Relaxed structures from a DFT study of gaseous RuCpEt(CO)2; name: dicarbonyl(cyclopentadienyl)(ethyl)ruthenium

They can include metastable forms and fragments. An ion may have rearranged or come apart. Learned potentials proposed many of the starting structures.

The cation of RuCpEt(CO)2 (9 C, 10 H, 2 O and 1 Ru atoms, charge +1, doublet), relaxed in ωB97X-D3(BJ):
22
pbc="F F F"
Ru -0.114 0.694 0.546
C -1.15 1.183 -1.376
C -0.261 0.099 -1.619
C 1.07 0.526 -1.325
C 1.005 1.9 -0.928
C -0.365 2.305 -0.961
H -2.231 1.17 -1.517
H -0.551 -0.891 -1.965
H 1.975 -0.072 -1.427
H 1.854 2.525 -0.65
H -0.75 3.292 -0.699
C 0.582 -2.358 0.261
C -0.53 -1.424 0.703
H 0.277 -3.399 0.462
H 1.521 -2.189 0.809
H 0.803 -2.292 -0.814
H -0.747 -1.579 1.771
H -1.464 -1.603 0.154
C -1.667 0.845 1.729
O -2.596 0.922 2.365
C 1.258 0.295 1.874
O 2.081 0.052 2.609

The anion of RuCpEt(CO)2 (9 C, 10 H, 2 O and 1 Ru atoms, charge -1, doublet), relaxed in ωB97X-D3(BJ):
22
pbc="F F F"
Ru 0.237 -0.553 -0.411
C 1.978 1.085 -0.188
C 2.567 -0.206 -0.064
C 2.016 -0.831 1.091
C 1.116 0.092 1.714
C 1.068 1.251 0.898
H 2.157 1.799 -0.991
H 3.279 -0.654 -0.757
H 2.271 -1.824 1.463
H 0.532 -0.085 2.617
H 0.437 2.125 1.069
C -2.448 0.675 0.459
C -1.554 0.509 -0.774
H -3.337 1.311 0.261
H -1.9 1.134 1.301
H -2.818 -0.301 0.818
H -1.256 1.51 -1.146
H -2.146 0.055 -1.588
C 0.3 -0.822 -2.331
O -0.247 -1.299 -3.267
C -0.782 -2.02 -0.16
O -1.47 -2.953 -0.013
